Relaxed point defects in Lu6WO12 (R-3)

Each is one defect in a periodic cell, named by the atoms that it adds and removes. Nearby atoms may have rearranged, and its site needn't be the most stable one. Unless it was free, the lattice is the bulk crystal's, which may come from another functional.

Ru in place of one Lu atom (Lu23O48RuW4, atomic moments summing to 1 μB), loosely relaxed in HSE06:
76
Lattice="-4.8004 -8.3146 0 4.8004 -8.3146 0 0 -5.543 12.1566" pbc="T T T"
W -4.791 -8.318 0
Lu 0.826 -13.215 0.225
Lu -2.243 -10.75 0.216
Lu 1.404 -9.314 0.215
O -1.207 -12.659 0.611
O 1.963 -11.351 0.596
O -0.771 -9.24 0.589
O 3.198 -8.016 1.044
O 0.546 -1.532 1.034
O -3.791 -7.095 1.096
O -1.027 -6.779 1.965
O 1.603 -5.849 2.01
O -0.569 -4.024 2.005
O -1.992 -10.814 2.432
O 1.194 -9.503 2.447
O 0.747 -12.948 2.465
Lu 2.226 -11.419 2.832
Lu -0.846 -8.966 2.849
Lu -1.441 -12.844 2.86
W -0.022 -5.558 3.029
Lu 2.527 -7.971 3.231
Lu 1.342 -14.851 3.32
Lu -3.972 -10.426 3.26
O 3.59 -9.894 3.623
O -2.832 -8.552 3.671
O -0.833 -14.755 3.806
O 0.541 -7.061 4.069
O -1.621 -5.309 4.085
O 1.05 -4.315 4.057
O -1.037 -12.034 4.919
O 1.634 -11.384 5.062
O -0.488 -9.406 5.103
O -4.001 -10.205 5.482
O 2.784 -8.12 5.463
O 1.088 -15.079 5.565
Ru -0.858 -14.884 5.865
Lu 3.427 -10.134 5.873
Lu -2.543 -8.685 5.899
W 0.004 -11.074 6.081
Lu -3.323 -12.141 6.249
Lu 2.501 -13.5 6.305
Lu 0.777 -7.701 6.27
O -2.641 -14.198 6.574
O 4.063 -12.076 6.646
O -1.25 -7.091 6.668
O -1.597 -10.773 7.118
O 1.071 -9.796 7.124
O 0.557 -12.513 7.17
O -0.562 -15.264 7.905
O -1.022 -17.929 8.069
O 1.638 -16.955 8.115
O 2.819 -13.59 8.525
O -3.55 -12.335 8.466
O 0.763 -7.352 8.503
Lu -2.489 -14.232 8.839
Lu 4.013 -11.756 8.892
Lu -1.407 -7.303 8.899
W 0.003 -16.642 9.09
Lu -2.252 -10.753 9.31
Lu 1.408 -9.3 9.314
Lu 0.878 -13.124 9.357
O -1.192 -12.698 9.692
O 2.025 -11.316 9.73
O -0.768 -9.244 9.709
O 0.527 -18.189 10.132
O -1.595 -16.302 10.115
O 0.997 -15.367 10.122
O -0.526 -20.641 11.125
O 3.726 -15.088 11.128
O -3.218 -14.134 11.108
O -1.992 -10.844 11.545
O 0.784 -12.914 11.569
O 1.209 -9.493 11.562
Lu -1.393 -12.869 11.914
Lu -0.843 -8.983 11.934
Lu 2.263 -11.408 11.954

Ru in place of one Lu atom (Lu23O48RuW4, charge -1), loosely relaxed in HSE06:
76
Lattice="-4.8004 -8.3146 0 4.8004 -8.3146 0 0 -5.543 12.1566" pbc="T T T"
Lu 0.831 -13.204 0.216
Lu -2.235 -10.753 0.227
Lu 1.409 -9.305 0.22
O -1.202 -12.66 0.617
O 1.964 -11.343 0.592
O -0.77 -9.233 0.591
O 3.197 -8.019 1.035
O 0.561 -1.525 1.031
O -3.784 -7.085 1.073
O -1.033 -6.763 1.948
O 1.6 -5.847 2.008
O -0.566 -4.01 1.992
O -1.972 -10.812 2.437
O 1.195 -9.501 2.448
O 0.758 -12.929 2.461
Lu 2.237 -11.409 2.844
Lu -1.429 -12.859 2.882
Lu -0.841 -8.954 2.861
W -0.028 -5.55 3.023
Lu 1.329 -14.841 3.316
Lu -3.955 -10.425 3.259
Lu 2.527 -7.958 3.255
O 3.614 -9.888 3.608
O -2.835 -8.546 3.645
O -0.813 -14.779 3.723
O 1.064 -4.316 4.044
O 0.491 -7.06 4.056
O -1.613 -5.258 4.074
O -1.018 -12.035 4.924
O 1.641 -11.346 5.07
O -0.522 -9.4 5.115
O 2.67 -8.167 5.422
O 1.155 -15.032 5.51
O -3.974 -10.21 5.471
Ru -0.837 -14.969 5.875
Lu 3.46 -10.088 5.87
Lu -2.581 -8.629 5.888
W 0.002 -11.061 6.095
Lu -3.309 -12.163 6.246
Lu 2.504 -13.473 6.303
Lu 0.758 -7.685 6.282
O -2.73 -14.217 6.588
O 4.072 -12.055 6.648
O -1.266 -7.077 6.693
O -1.592 -10.811 7.135
O 0.589 -12.49 7.186
O 1.031 -9.779 7.156
O -0.54 -15.343 7.871
O -1.046 -17.931 8.089
O 1.655 -16.987 8.135
O 2.826 -13.579 8.537
O -3.552 -12.329 8.474
O 0.752 -7.348 8.536
Lu -2.497 -14.224 8.801
Lu 4.021 -11.737 8.893
Lu -1.419 -7.303 8.907
W -0.004 -16.623 9.092
Lu -2.266 -10.734 9.303
Lu 1.416 -9.29 9.32
Lu 0.891 -13.1 9.363
O -1.188 -12.71 9.684
O 2.03 -11.306 9.748
O -0.764 -9.245 9.719
O 0.524 -18.209 10.133
O -1.6 -16.29 10.132
O 1.004 -15.346 10.122
O -0.538 -20.643 11.123
O 3.724 -15.094 11.132
O -3.226 -14.126 11.095
O -1.986 -10.843 11.544
O 0.781 -12.904 11.576
O 1.212 -9.491 11.576
Lu -1.402 -12.873 11.902
Lu -0.84 -8.978 11.935
Lu 2.269 -11.406 11.967
W -4.789 -13.857 12.153

Ru in place of one Lu atom (Lu23O48RuW4, charge -2, atomic moments summing to 1 μB), relaxed in HSE06:
76
Lattice="-4.8004 -8.3146 0 4.8004 -8.3146 0 0 -5.543 12.1566" pbc="T T T"
W -4.788 -8.318 0.004
Lu 0.832 -13.209 0.218
Lu -2.249 -10.747 0.218
Lu 1.378 -9.32 0.263
O -1.201 -12.653 0.578
O 1.973 -11.346 0.589
O -0.786 -9.242 0.609
O 3.203 -8.069 0.983
O -3.711 -7.101 1.012
O 0.56 -1.525 1.048
O -1.047 -6.79 1.984
O 1.547 -5.784 1.965
O -0.584 -4.026 1.959
O 0.752 -12.929 2.436
O -1.986 -10.841 2.435
O 1.192 -9.528 2.452
Lu -1.434 -12.915 2.843
Lu 2.234 -11.459 2.837
Lu -0.843 -8.992 2.891
W -0.037 -5.548 3.024
O -0.795 -14.882 3.307
Lu 1.289 -14.857 3.344
Lu -3.958 -10.434 3.273
Lu 2.55 -8.022 3.33
O 3.599 -9.973 3.617
O -2.842 -8.563 3.643
O 0.495 -7.055 4.065
O -1.619 -5.2 4.059
O 0.999 -4.303 4.069
O -1.225 -12.248 4.987
O 1.511 -11.436 5.045
O -0.558 -9.54 5.077
O 2.657 -8.248 5.402
O 1.174 -14.974 5.497
O -4.033 -10.164 5.49
Lu 3.369 -10.125 5.849
Lu -2.585 -8.614 5.871
W -0.053 -11.184 6.148
Lu 2.558 -13.547 6.296
Lu -3.348 -12.096 6.269
Lu 0.84 -7.728 6.262
Ru -0.719 -13.638 6.442
O -2.717 -14.139 6.605
O 4.053 -12.045 6.691
O -1.205 -7.117 6.679
O -1.656 -10.686 7.132
O 1.004 -9.857 7.165
O 0.805 -12.5 7.319
O -1.035 -17.838 8.065
O 1.616 -16.869 8.099
O -0.456 -15.036 8.056
O -3.56 -12.297 8.515
O 0.813 -7.377 8.503
O 2.88 -13.621 8.596
Lu -2.491 -14.194 8.855
Lu 3.997 -11.749 8.898
Lu -1.342 -7.324 8.881
W 0.006 -16.585 9.085
Lu -2.241 -10.753 9.327
Lu 1.421 -9.32 9.306
Lu 0.891 -13.206 9.425
O -1.174 -12.666 9.741
O -0.752 -9.259 9.707
O 2.031 -11.334 9.759
O 0.556 -18.142 10.124
O -1.602 -16.305 10.122
O 1.018 -15.4 10.22
O -0.513 -20.625 11.127
O -3.192 -14.16 11.093
O -0.984 -6.801 11.08
O 0.776 -12.917 11.615
O -1.983 -10.83 11.556
O 1.21 -9.495 11.561
Lu -0.835 -8.97 11.934
Lu -1.436 -12.868 11.956
Lu 2.263 -11.41 11.961

Ru in place of one Lu atom (Lu23O48RuW4, charge -3), loosely relaxed in HSE06:
76
Lattice="-4.8004 -8.3146 0 4.8004 -8.3146 0 0 -5.543 12.1566" pbc="T T T"
Lu 0.833 -13.205 0.215
Lu -2.241 -10.763 0.22
Lu 1.384 -9.318 0.259
O -1.198 -12.666 0.585
O 1.968 -11.348 0.593
O -0.785 -9.25 0.6
O 3.204 -8.064 0.974
O -3.706 -7.102 0.995
O 0.566 -1.529 1.038
O -1.051 -6.798 1.981
O 1.554 -5.787 1.964
O -0.583 -4.03 1.957
O 0.753 -12.943 2.44
O -1.976 -10.866 2.426
O 1.199 -9.535 2.442
Lu -1.426 -12.928 2.878
Lu 2.226 -11.47 2.856
Lu -0.838 -9.007 2.892
W -0.034 -5.556 3.029
O -0.785 -14.898 3.3
Lu 1.304 -14.893 3.332
Lu -3.955 -10.459 3.269
Lu 2.558 -8.035 3.329
O 3.605 -9.984 3.6
O -2.845 -8.609 3.591
O 0.497 -7.068 4.048
O -1.612 -5.2 4.052
O 1.007 -4.321 4.063
O -1.282 -12.194 5.023
O 1.522 -11.444 5.046
O -0.547 -9.52 5.054
O 1.265 -15.083 5.437
O 2.65 -8.28 5.386
O -4.039 -10.188 5.477
Lu 3.361 -10.153 5.842
Lu -2.551 -8.657 5.859
W -0.064 -11.174 6.187
Lu 2.507 -13.567 6.282
Lu -3.309 -12.113 6.28
Lu 0.84 -7.736 6.26
Ru -0.764 -13.473 6.54
O -2.782 -14.193 6.566
O 4.04 -12.073 6.692
O -1.197 -7.121 6.695
O -1.68 -10.544 7.137
O 1.026 -9.842 7.192
O 0.86 -12.467 7.342
O -1.024 -17.821 8.059
O 1.604 -16.831 8.103
O -0.447 -14.974 8.083
O -3.568 -12.274 8.519
O 0.817 -7.369 8.524
O 2.868 -13.63 8.617
Lu -2.494 -14.157 8.798
Lu 3.98 -11.757 8.877
Lu -1.336 -7.324 8.87
W 0.002 -16.56 9.076
Lu -2.245 -10.735 9.317
Lu 1.423 -9.308 9.311
Lu 0.873 -13.2 9.424
O -0.75 -9.253 9.724
O -1.189 -12.651 9.771
O 2.033 -11.327 9.769
O 0.565 -18.121 10.129
O -1.605 -16.313 10.127
O 1.005 -15.39 10.236
O -0.514 -20.631 11.115
O -3.203 -14.161 11.078
O -0.998 -6.806 11.086
O 0.772 -12.913 11.623
O -1.981 -10.825 11.566
O 1.209 -9.503 11.575
Lu -0.836 -8.971 11.943
Lu -1.448 -12.871 11.957
Lu 2.269 -11.419 11.966
W -4.783 -13.867 12.143

V in place of one Lu atom (Lu23O48VW4, charge +2), loosely relaxed in r2SCAN:
76
Lattice="-4.8004 -8.3146 0 4.8004 -8.3146 0 0 -5.543 12.1566" pbc="T T T"
Lu 0.83 -13.228 0.24
Lu -2.26 -10.734 0.196
Lu 1.386 -9.313 0.198
O -1.199 -12.63 0.607
O 1.953 -11.348 0.603
O -0.78 -9.235 0.593
O 0.519 -1.536 1.035
O 3.191 -7.997 1.052
O -3.777 -7.1 1.121
O -1.051 -6.791 2.014
O 1.602 -5.836 2.012
O -0.586 -4.008 2.041
O -2.037 -10.802 2.433
O 1.178 -9.475 2.446
O 0.721 -12.961 2.489
Lu -1.468 -12.812 2.844
Lu 2.197 -11.398 2.821
Lu -0.88 -8.975 2.842
W -0.022 -5.542 3.044
Lu 2.524 -7.953 3.153
Lu 1.376 -14.845 3.316
Lu -4.023 -10.419 3.257
O 3.533 -9.845 3.672
O -2.869 -8.546 3.719
O -0.894 -14.711 3.991
O 0.644 -7.039 4.099
O -1.628 -5.377 4.134
O 1.032 -4.295 4.089
O -1.023 -12.005 4.875
O 1.631 -11.464 5.055
O -0.485 -9.385 5.101
O -4.056 -10.196 5.5
O 2.926 -8.087 5.61
O 0.911 -15.048 5.661
V -0.916 -14.99 5.883
Lu 3.36 -10.222 5.907
Lu -2.546 -8.747 5.924
W 0.002 -11.11 6.078
Lu -3.357 -12.081 6.248
Lu 0.689 -7.788 6.185
Lu 2.467 -13.504 6.318
O -2.239 -13.988 6.433
O 4.052 -12.111 6.648
O -1.284 -7.102 6.622
O 1.157 -9.797 7.048
O -1.622 -10.722 7.087
O 0.523 -12.485 7.216
O -0.592 -15.316 7.788
O -1.004 -17.96 8.059
O 1.646 -16.935 8.106
O -3.526 -12.37 8.442
O 0.804 -7.313 8.362
O 2.819 -13.592 8.521
Lu -2.43 -14.251 8.881
Lu 4.03 -11.791 8.911
Lu -1.378 -7.294 8.873
W 0.028 -16.699 9.102
Lu -2.213 -10.774 9.31
Lu 1.435 -9.29 9.275
Lu 0.898 -13.098 9.386
O -1.176 -12.694 9.704
O 2.049 -11.298 9.722
O -0.743 -9.228 9.673
O 0.545 -18.189 10.141
O -1.62 -16.272 10.058
O 0.943 -15.346 10.093
O -0.506 -20.613 11.138
O 3.718 -15.067 11.104
O -3.204 -14.142 11.096
O -1.981 -10.826 11.541
O 1.207 -9.479 11.54
O 0.787 -12.893 11.587
Lu -1.386 -12.849 11.941
Lu 2.269 -11.378 11.946
Lu -0.84 -8.965 11.922
W -4.784 -13.86 12.144

V in place of one Lu atom (Lu23O48VW4, atomic moments summing to 1.9 μB), loosely relaxed in r2SCAN:
76
Lattice="-4.8004 -8.3146 0 4.8004 -8.3146 0 0 -5.543 12.1566" pbc="T T T"
W -4.791 -8.322 0.009
Lu 0.824 -13.219 0.233
Lu -2.25 -10.748 0.223
Lu 1.398 -9.315 0.225
O -1.209 -12.652 0.61
O 1.956 -11.352 0.598
O -0.776 -9.243 0.595
O 0.533 -1.549 1.046
O 3.186 -8.025 1.055
O -3.784 -7.098 1.107
O -1.008 -6.793 1.967
O 1.596 -5.83 2.004
O -0.588 -4.017 2.014
O -2.002 -10.805 2.447
O 0.736 -12.948 2.471
O 1.181 -9.51 2.458
Lu 2.211 -11.423 2.834
Lu -1.454 -12.849 2.858
Lu -0.857 -8.963 2.856
W -0.032 -5.554 3.035
Lu 2.53 -7.975 3.229
Lu -3.984 -10.424 3.278
Lu 1.291 -14.846 3.355
O 3.571 -9.902 3.638
O -2.846 -8.542 3.688
O -0.862 -14.756 3.776
O 0.575 -7.057 4.088
O -1.634 -5.333 4.101
O 1.042 -4.297 4.073
O -1.037 -12.073 4.933
O 1.626 -11.424 5.065
O -0.494 -9.407 5.106
O -4.028 -10.183 5.506
O 2.837 -8.124 5.493
O 1.022 -15.048 5.599
V -0.917 -14.922 5.877
Lu 3.384 -10.171 5.891
Lu -2.555 -8.676 5.913
W -0.01 -11.089 6.093
Lu 2.476 -13.51 6.313
Lu -3.35 -12.121 6.267
Lu 0.784 -7.708 6.257
O -2.559 -14.121 6.582
O 4.052 -12.094 6.658
O -1.246 -7.092 6.658
O -1.614 -10.757 7.122
O 1.106 -9.794 7.107
O 0.543 -12.501 7.212
O -0.573 -15.291 7.906
O -1.026 -17.946 8.08
O 1.652 -16.957 8.133
O 2.813 -13.597 8.537
O -3.554 -12.332 8.487
O 0.776 -7.345 8.476
Lu -2.476 -14.229 8.845
Lu 4.012 -11.758 8.91
Lu -1.394 -7.307 8.897
W -0.002 -16.642 9.104
Lu -2.256 -10.742 9.323
Lu 1.419 -9.299 9.313
Lu 0.878 -13.122 9.383
O -1.193 -12.693 9.701
O 2.022 -11.315 9.737
O -0.756 -9.243 9.707
O 0.529 -18.203 10.15
O -1.618 -16.306 10.127
O 0.98 -15.358 10.139
O -0.535 -20.634 11.137
O 3.72 -15.094 11.121
O -3.213 -14.14 11.113
O 0.78 -12.91 11.587
O -1.987 -10.841 11.558
O 1.205 -9.495 11.57
Lu -1.396 -12.872 11.924
Lu -0.843 -8.975 11.939
Lu 2.259 -11.403 11.964

V in place of one Lu atom (Lu23O48VW4, charge -2), loosely relaxed in r2SCAN:
76
Lattice="-4.8004 -8.3146 0 4.8004 -8.3146 0 0 -5.543 12.1566" pbc="T T T"
W 4.787 -8.324 0.017
Lu 0.827 -13.198 0.182
Lu -2.278 -10.711 0.194
Lu 1.353 -9.324 0.286
O -1.204 -12.612 0.559
O 1.977 -11.34 0.594
O -0.799 -9.229 0.622
O 3.17 -8.109 1.001
O -3.697 -7.074 1.008
O 0.547 -1.53 1.076
O 1.53 -5.768 1.947
O -1.075 -6.799 1.992
O -0.6 -4.002 1.982
O 0.754 -12.907 2.42
O -2.011 -10.806 2.446
O 1.158 -9.542 2.484
Lu -1.438 -12.896 2.807
Lu 2.239 -11.45 2.847
Lu -0.875 -8.957 2.887
W -0.042 -5.545 3.025
O -0.806 -14.891 3.214
Lu 1.282 -14.835 3.284
Lu -3.978 -10.429 3.292
Lu 2.532 -8.017 3.328
O 3.584 -9.94 3.642
O -2.86 -8.524 3.774
O 0.52 -7.063 4.065
O -1.63 -5.267 4.083
O 0.995 -4.3 4.099
O -1.097 -12.365 4.902
O 1.669 -11.501 5.101
O -0.522 -9.498 5.064
O 0.811 -14.536 5.443
O 2.667 -8.168 5.432
O -4.059 -10.197 5.513
Lu 3.342 -10.09 5.889
Lu -2.465 -8.861 5.961
W -0.003 -11.238 6.074
Lu 0.77 -7.839 6.209
Lu 2.56 -13.496 6.303
Lu -3.401 -12.141 6.296
V -0.527 -13.684 6.38
O -1.312 -7.118 6.585
O -2.365 -13.989 6.703
O 4.045 -12.036 6.719
O -1.709 -10.774 7.057
O 1.066 -9.873 7.143
O 0.612 -12.59 7.41
O -0.316 -15.001 8.018
O -1.034 -17.842 8.073
O 1.715 -16.971 8.134
O 0.784 -7.353 8.385
O -3.577 -12.358 8.54
O 2.873 -13.608 8.575
Lu -2.449 -14.264 8.921
Lu 4.014 -11.714 8.949
Lu -1.363 -7.322 8.864
W 0.023 -16.583 9.075
Lu -2.259 -10.745 9.301
Lu 1.436 -9.308 9.278
Lu 0.906 -13.245 9.478
O -1.17 -12.689 9.738
O -0.73 -9.262 9.677
O 2.011 -11.33 9.755
O 0.55 -18.224 10.119
O -1.665 -16.239 10.08
O 1.036 -15.426 10.255
O -0.967 -6.81 11.046
O -3.181 -14.177 11.121
O -0.556 -20.617 11.154
O -1.967 -10.813 11.54
O 0.767 -12.907 11.647
O 1.202 -9.483 11.554
Lu -0.839 -8.96 11.92
Lu -1.459 -12.854 11.96
Lu 2.249 -11.382 11.956

V in place of one Lu atom (Lu23O48VW4, charge -1, atomic moments summing to 2.8 μB), loosely relaxed in r2SCAN:
76
Lattice="-4.8004 -8.3146 0 4.8004 -8.3146 0 0 -5.543 12.1566" pbc="T T T"
W -4.793 -8.322 0.015
Lu 0.824 -13.22 0.213
Lu -2.244 -10.749 0.202
Lu 1.405 -9.319 0.209
O -1.208 -12.654 0.617
O 1.955 -11.356 0.6
O -0.769 -9.243 0.596
O 0.549 -1.551 1.046
O 3.187 -8.029 1.067
O -3.789 -7.089 1.108
O -1.024 -6.785 1.958
O 1.602 -5.842 2.013
O -0.581 -4.017 2.007
O -1.985 -10.809 2.446
O 0.736 -12.939 2.476
O 1.184 -9.51 2.458
Lu 2.221 -11.422 2.839
Lu -1.447 -12.852 2.871
Lu -0.852 -8.955 2.856
W -0.033 -5.557 3.033
Lu -3.971 -10.427 3.274
Lu 2.526 -7.975 3.267
Lu 1.296 -14.843 3.359
O 3.589 -9.902 3.624
O -2.847 -8.545 3.668
O -0.85 -14.758 3.802
O 0.53 -7.07 4.073
O -1.635 -5.301 4.092
O 1.046 -4.305 4.067
O -1.035 -12.089 4.943
O 1.631 -11.395 5.064
O -0.517 -9.419 5.105
O -4.015 -10.189 5.493
O 2.772 -8.13 5.472
O 1.074 -15.049 5.577
V -0.883 -14.88 5.919
Lu 3.392 -10.128 5.893
Lu -2.567 -8.654 5.916
W -0.009 -11.081 6.099
Lu 2.483 -13.499 6.319
Lu -3.345 -12.136 6.273
Lu 0.788 -7.695 6.271
O -2.688 -14.168 6.569
O 4.055 -12.076 6.657
O -1.247 -7.082 6.667
O -1.605 -10.791 7.131
O 1.073 -9.796 7.131
O 0.57 -12.5 7.206
O -0.562 -15.265 7.846
O -1.051 -17.948 8.082
O 1.702 -16.998 8.133
O 2.83 -13.585 8.54
O -3.552 -12.34 8.486
O 0.749 -7.348 8.5
Lu -2.471 -14.252 8.821
Lu 4.023 -11.736 8.915
Lu -1.421 -7.312 8.904
W 0.007 -16.64 9.088
Lu -2.272 -10.734 9.321
Lu 1.43 -9.289 9.318
Lu 0.884 -13.128 9.372
O -1.191 -12.705 9.698
O 2.02 -11.315 9.749
O -0.752 -9.25 9.725
O -1.666 -16.267 10.109
O 1.02 -15.334 10.121
O 0.536 -18.257 10.156
O -0.55 -20.649 11.14
O 3.724 -15.102 11.133
O -3.218 -14.131 11.117
O 0.778 -12.906 11.591
O -1.975 -10.846 11.566
O 1.203 -9.505 11.584
Lu -1.403 -12.878 11.912
Lu -0.842 -8.977 11.941
Lu 2.265 -11.407 11.966

V in place of one Lu atom (Lu23O48VW4, charge +1, atomic moments summing to 0.9 μB), loosely relaxed in r2SCAN:
76
Lattice="-4.8004 -8.3146 0 4.8004 -8.3146 0 0 -5.543 12.1566" pbc="T T T"
W -4.791 -8.323 0.006
Lu 0.822 -13.23 0.243
Lu -2.261 -10.742 0.216
Lu 1.39 -9.319 0.22
O -1.21 -12.642 0.616
O 1.95 -11.356 0.606
O -0.78 -9.243 0.598
O 0.526 -1.546 1.047
O 3.184 -8.019 1.06
O -3.796 -7.103 1.137
O -1.007 -6.794 1.971
O 1.601 -5.838 2.015
O -0.591 -4.016 2.031
O -2.018 -10.798 2.448
O 0.719 -12.953 2.486
O 1.172 -9.501 2.462
Lu 2.204 -11.417 2.831
Lu -1.474 -12.829 2.86
Lu -0.872 -8.96 2.856
W -0.034 -5.555 3.038
Lu 2.516 -7.965 3.201
Lu -4.002 -10.422 3.272
Lu 1.291 -14.847 3.352
O 3.554 -9.88 3.655
O -2.857 -8.535 3.726
O -0.886 -14.734 3.891
O 0.596 -7.05 4.096
O -1.649 -5.372 4.112
O 1.033 -4.297 4.08
O -1.044 -12.037 4.919
O 1.628 -11.447 5.065
O -0.478 -9.394 5.11
O -4.038 -10.198 5.509
O 2.87 -8.106 5.53
O 0.919 -15.035 5.658
V -0.914 -14.964 5.886
Lu 3.376 -10.188 5.899
Lu -2.528 -8.738 5.932
W 0.003 -11.1 6.089
Lu 0.746 -7.746 6.225
Lu 2.477 -13.502 6.316
Lu -3.341 -12.114 6.253
O -2.417 -14.104 6.511
O -1.27 -7.096 6.637
O 4.054 -12.102 6.651
O -1.622 -10.726 7.103
O 1.126 -9.795 7.086
O 0.533 -12.489 7.219
O -0.576 -15.276 7.883
O -1.009 -17.95 8.067
O 1.644 -16.936 8.117
O 0.786 -7.332 8.425
O 2.819 -13.592 8.526
O -3.539 -12.358 8.458
Lu -2.447 -14.248 8.865
Lu 4.022 -11.773 8.913
Lu -1.391 -7.299 8.889
W 0.012 -16.669 9.107
Lu -2.241 -10.765 9.321
Lu 1.421 -9.3 9.302
Lu 0.885 -13.124 9.383
O -1.185 -12.692 9.704
O 2.033 -11.312 9.731
O -0.757 -9.239 9.694
O 0.536 -18.198 10.147
O -1.62 -16.293 10.101
O 0.976 -15.364 10.132
O -0.52 -20.626 11.143
O 3.724 -15.085 11.116
O -3.207 -14.139 11.115
O 0.784 -12.909 11.584
O -1.99 -10.838 11.553
O 1.201 -9.493 11.558
Lu -1.388 -12.863 11.931
Lu -0.847 -8.976 11.938
Lu 2.261 -11.395 11.959

V in place of one Lu atom (Lu23O48VW4, charge +2), loosely relaxed in HSE06:
76
Lattice="-4.8004 -8.3146 0 4.8004 -8.3146 0 0 -5.543 12.1566" pbc="T T T"
Lu 0.826 -13.226 0.246
Lu -2.256 -10.735 0.197
Lu 1.383 -9.314 0.199
O -1.205 -12.635 0.614
O 1.957 -11.347 0.607
O -0.782 -9.233 0.594
O 3.196 -7.998 1.048
O 0.513 -1.531 1.032
O -3.784 -7.106 1.122
O -1.032 -6.789 2.015
O 1.595 -5.833 2.018
O -0.585 -4.018 2.047
O -2.042 -10.805 2.433
O 1.178 -9.471 2.446
O 0.721 -12.964 2.491
Lu -1.471 -12.814 2.848
Lu 2.189 -11.395 2.824
Lu -0.88 -8.979 2.844
W -0.023 -5.543 3.046
Lu 2.525 -7.951 3.146
Lu 1.357 -14.845 3.326
Lu -4.024 -10.411 3.256
O 3.53 -9.846 3.676
O -2.865 -8.54 3.723
O -0.901 -14.714 4.01
O 0.647 -7.033 4.102
O -1.624 -5.386 4.126
O 1.025 -4.296 4.086
O -1.014 -11.993 4.877
O 1.632 -11.456 5.061
O -0.485 -9.388 5.1
O -4.051 -10.2 5.499
O 2.936 -8.079 5.618
O 0.887 -15.037 5.667
V -0.923 -14.998 5.888
Lu 3.368 -10.223 5.907
Lu -2.546 -8.747 5.921
W 0.006 -11.106 6.074
Lu -3.353 -12.077 6.243
Lu 0.68 -7.791 6.188
Lu 2.471 -13.505 6.313
O -2.213 -13.992 6.42
O 4.055 -12.111 6.647
O -1.288 -7.107 6.626
O 1.151 -9.795 7.042
O -1.609 -10.719 7.083
O 0.525 -12.474 7.207
O -0.593 -15.318 7.782
O -0.998 -17.958 8.063
O 1.638 -16.932 8.106
O -3.519 -12.371 8.432
O 0.808 -7.314 8.355
O 2.814 -13.594 8.513
Lu -2.427 -14.254 8.884
Lu 4.031 -11.8 8.908
Lu -1.375 -7.291 8.875
W 0.029 -16.704 9.099
Lu -2.209 -10.777 9.31
Lu 1.433 -9.291 9.276
Lu 0.897 -13.098 9.384
O -1.177 -12.698 9.706
O 2.053 -11.297 9.721
O -0.746 -9.225 9.673
O 0.544 -18.179 10.14
O -1.61 -16.277 10.051
O 0.937 -15.351 10.083
O -0.503 -20.619 11.139
O 3.723 -15.063 11.109
O -3.212 -14.14 11.101
O -1.989 -10.829 11.539
O 1.208 -9.474 11.535
O 0.79 -12.898 11.582
Lu -1.383 -12.85 11.941
Lu 2.262 -11.377 11.947
Lu -0.841 -8.969 11.923
W -4.785 -13.86 12.147

V in place of one Lu atom (Lu23O48VW4, charge +1, atomic moments summing to 0.9 μB), loosely relaxed in HSE06:
76
Lattice="-4.8004 -8.3146 0 4.8004 -8.3146 0 0 -5.543 12.1566" pbc="T T T"
W -4.793 -8.321 0.006
Lu 0.818 -13.224 0.243
Lu -2.257 -10.743 0.216
Lu 1.386 -9.318 0.221
O -1.214 -12.647 0.62
O 1.955 -11.353 0.61
O -0.784 -9.239 0.601
O 0.521 -1.538 1.043
O 3.191 -8.018 1.058
O -3.8 -7.106 1.13
O -1.004 -6.79 1.98
O 1.592 -5.834 2.02
O -0.591 -4.025 2.036
O -2.025 -10.802 2.448
O 0.72 -12.957 2.485
O 1.174 -9.496 2.46
Lu 2.197 -11.415 2.833
Lu -1.473 -12.83 2.861
Lu -0.871 -8.967 2.856
W -0.035 -5.556 3.04
Lu 2.52 -7.968 3.201
Lu 1.286 -14.85 3.349
Lu -4.005 -10.418 3.273
O 3.55 -9.884 3.66
O -2.854 -8.532 3.727
O -0.891 -14.731 3.904
O 0.596 -7.045 4.096
O -1.644 -5.376 4.107
O 1.024 -4.301 4.078
O -1.033 -12.036 4.923
O 1.625 -11.44 5.069
O -0.476 -9.4 5.11
O -4.032 -10.202 5.506
O 2.88 -8.1 5.536
O 0.905 -15.031 5.658
V -0.915 -14.963 5.883
Lu 3.383 -10.189 5.901
Lu -2.529 -8.738 5.93
W 0.004 -11.097 6.088
Lu 0.747 -7.744 6.228
Lu 2.483 -13.506 6.315
Lu -3.339 -12.113 6.251
O -2.399 -14.105 6.505
O -1.269 -7.101 6.639
O 4.054 -12.102 6.652
O -1.61 -10.727 7.102
O 1.123 -9.795 7.08
O 0.535 -12.479 7.213
O -0.571 -15.279 7.881
O -1.005 -17.947 8.073
O 1.637 -16.934 8.118
O 0.789 -7.334 8.42
O 2.812 -13.598 8.523
O -3.535 -12.355 8.453
Lu -2.446 -14.246 8.861
Lu 4.021 -11.781 8.91
Lu -1.387 -7.3 8.891
W 0.011 -16.669 9.103
Lu -2.235 -10.767 9.321
Lu 1.419 -9.3 9.302
Lu 0.883 -13.125 9.382
O -1.186 -12.696 9.707
O 2.035 -11.312 9.731
O -0.758 -9.236 9.696
O 0.535 -18.189 10.142
O -1.612 -16.298 10.096
O 0.968 -15.371 10.127
O -0.519 -20.632 11.145
O 3.727 -15.078 11.122
O -3.217 -14.136 11.118
O 0.785 -12.912 11.581
O -1.996 -10.839 11.552
O 1.202 -9.487 11.555
Lu -1.388 -12.862 11.933
Lu -0.847 -8.977 11.937
Lu 2.255 -11.394 11.959
